Relaxed surfaces of BeSiN2 (P-4m2)

Miller indices refer to the conventional cell with roughly a = 2.9 Å, c = 4.1 Å. A slab's termination, or an adsorbate's site, needn't be the most stable one. Unless it was free, the lattice is the bulk crystal's, which may come from another functional.

A (112) slab (8 Be, 16 N and 8 Si atoms), relaxed in r2SCAN+rVV10:
32
Lattice="4.053 0 0 0 5.7069 0 0 0 23.716" pbc="T T F"
N 3.108 1.443 6.833
N 3.099 4.255 6.895
Be 3.891 2.809 7.043
Si 3.863 0.029 7.088
Be 2.04 1.411 8.196
N 1.026 2.823 8.283
Si 2.038 4.228 8.254
N 1.069 5.673 8.255
N 3.061 1.381 9.724
Si 0.018 2.804 9.724
N 3.05 4.224 9.711
Be 0.009 5.657 9.746
Si 2.047 1.365 11.138
N 1.035 2.788 11.14
Be 2.047 4.217 11.141
N 1.031 5.649 11.148
N 3.057 1.347 12.568
Be 0.02 2.78 12.575
N 3.061 4.209 12.576
Si 0.02 5.632 12.578
Be 2.035 1.34 13.97
N 1.023 2.773 14.005
Si 2.044 4.193 13.992
N 1.035 5.616 13.992
N 3.053 4.174 15.433
N 3.095 1.323 15.461
Si 0.011 2.768 15.462
Be 0.014 5.586 15.52
Si 1.836 1.261 16.628
Be 1.864 4.188 16.673
N 1.072 2.742 16.821
N 1.082 5.554 16.883

A (001) slab (8 Be, 16 N and 8 Si atoms), relaxed in r2SCAN+rVV10:
32
Lattice="4.053 0 0 0 4.053 0 0 0 29.7911" pbc="T T F"
Be 0 0 7.278
N 0.99 0.99 7.868
N 3.063 3.063 7.868
Si 2.026 0 8.861
Si 0 2.026 8.861
N 3.027 1.026 9.866
N 1.026 3.027 9.866
Be 0 0 10.876
Be 2.026 2.026 10.88
N 1.012 1.012 11.889
N 3.041 3.041 11.889
Si 2.026 0 12.886
Si 0 2.026 12.886
N 3.039 1.014 13.884
N 1.014 3.039 13.884
Be 0 0 14.895
Be 2.026 2.026 14.896
N 1.013 1.013 15.907
N 3.04 3.04 15.907
Si 2.026 0 16.905
Si 0 2.026 16.905
N 3.038 1.015 17.903
N 1.015 3.038 17.903
Be 0 0 18.911
Be 2.026 2.026 18.916
N 1.001 1.001 19.925
N 3.052 3.052 19.925
Si 2.026 0 20.93
Si 0 2.026 20.93
N 3.017 1.036 21.923
N 1.036 3.017 21.923
Be 2.026 2.026 22.513

A (100) slab (10 Be, 20 N and 10 Si atoms), relaxed in r2SCAN+rVV10:
40
Lattice="2.8659 0 0 0 8.0356 0 0 0 28.0494" pbc="T T F"
Be 0 0.009 6.994
N 1.433 0.686 7.139
N 0 6.3 7.467
Si 1.433 5.778 8.116
Si 1.433 2.013 8.174
N 0 2.981 8.31
Be 0 3.978 9.647
N 1.433 5.061 9.669
N 1.433 1.087 9.833
Be 0 0.29 10.008
Si 1.433 6.082 11.088
N 0 7.077 11.102
Si 1.433 2.136 11.196
N 0 3.12 11.193
Be 0 0.106 12.616
N 1.433 1.11 12.628
Be 0 4.122 12.587
N 1.433 5.13 12.557
N 0 3.106 14.044
Si 1.433 6.125 13.99
N 0 7.124 14.005
Si 1.433 2.108 14.06
Be 0 4.124 15.434
N 1.433 5.128 15.421
Be 0 0.104 15.462
N 1.433 1.112 15.493
N 0 3.059 16.947
Si 1.433 6.154 16.853
N 0 7.138 16.856
Si 1.433 2.064 16.962
Be 0 4.308 18.042
N 1.433 5.105 18.216
N 1.433 1.043 18.381
Be 0 7.996 18.402
N 0 6.999 19.74
Si 1.433 1.76 19.933
Si 1.433 6.031 19.876
N 0 2.282 20.583
N 1.433 4.704 20.911
Be 0 4.027 21.055

A (113) slab (20 Be, 40 N and 20 Si atoms), relaxed in r2SCAN+rVV10 with the first 30 atoms held:
80
Lattice="7.5637 0 0 -2.1718 7.8096 0 0 0 24.8931" pbc="T T F"
N 3.214 1.946 10.497
N 2.128 5.85 10.497
Si 4.83 1.343 10.771
Si 3.744 5.248 10.771
N 5.903 2.693 11.044
N 4.817 6.598 11.044
Be -0.038 2.093 11.329
Be -1.123 5.998 11.329
N 1.042 3.445 11.614
N -0.043 7.35 11.614
Si 2.658 2.843 11.888
Si 1.573 6.747 11.888
N 4.817 0.288 12.162
N 3.731 4.193 12.162
Be 5.354 3.592 12.447
Be 4.268 7.497 12.447
N -0.043 1.04 12.731
N -1.129 4.944 12.731
Si 1.573 0.437 13.005
Si 0.487 4.342 13.005
N 2.646 1.787 13.279
N 1.56 5.692 13.279
Be 4.268 1.187 13.564
Be 3.183 5.092 13.564
N 5.348 2.539 13.849
N 4.263 6.444 13.849
Si 6.964 1.937 14.122
Si 5.878 5.842 14.122
N 0.474 3.287 14.396
N -0.612 7.192 14.396
N 1.068 1.274 7.139
N 0.022 5.388 7.094
Be -1.871 7.757 7.131
Si 1.523 4.914 7.579
Si 2.653 0.93 7.675
N 3.802 2.067 7.668
N 2.772 5.974 7.665
Be 5.251 1.68 8.177
Be 4.184 5.511 8.158
N 6.429 2.787 8.297
N 5.371 6.726 8.26
Si 0.459 2.282 8.47
Si -0.533 6.096 8.491
N 1.59 3.586 8.718
N 0.516 7.483 8.828
Be 3.229 3.032 8.991
Be 2.174 6.909 9.013
N 5.397 0.439 9.369
N 4.313 4.356 9.371
Si 5.934 3.736 9.623
Si 4.839 7.682 9.683
N 0.532 1.203 9.909
N -0.576 5.095 9.929
Be 2.133 0.605 10.243
Be 1.043 4.501 10.219
Be 2.095 2.697 14.65
Be 1.01 6.597 14.674
N 4.262 0.133 14.964
N 3.158 4.032 14.983
Si 4.775 3.459 15.209
Si 3.693 7.318 15.272
N 6.931 0.881 15.522
N 5.866 4.773 15.526
Be 0.977 0.271 15.881
Be -0.102 4.203 15.901
N 2.098 1.621 16.065
N 1.017 5.519 16.177
Si 3.715 0.971 16.402
Si 2.657 4.99 16.42
N 4.816 2.372 16.64
N 3.755 6.245 16.592
Be 6.457 1.938 16.735
Be 5.337 5.91 16.719
Si 1.467 2.699 17.226
N -0.115 3.063 17.243
N -1.202 6.987 17.208
Si 0.403 6.709 17.307
N 3.622 0.075 17.796
Be 3.988 3.075 17.764
N 2.645 3.814 17.757
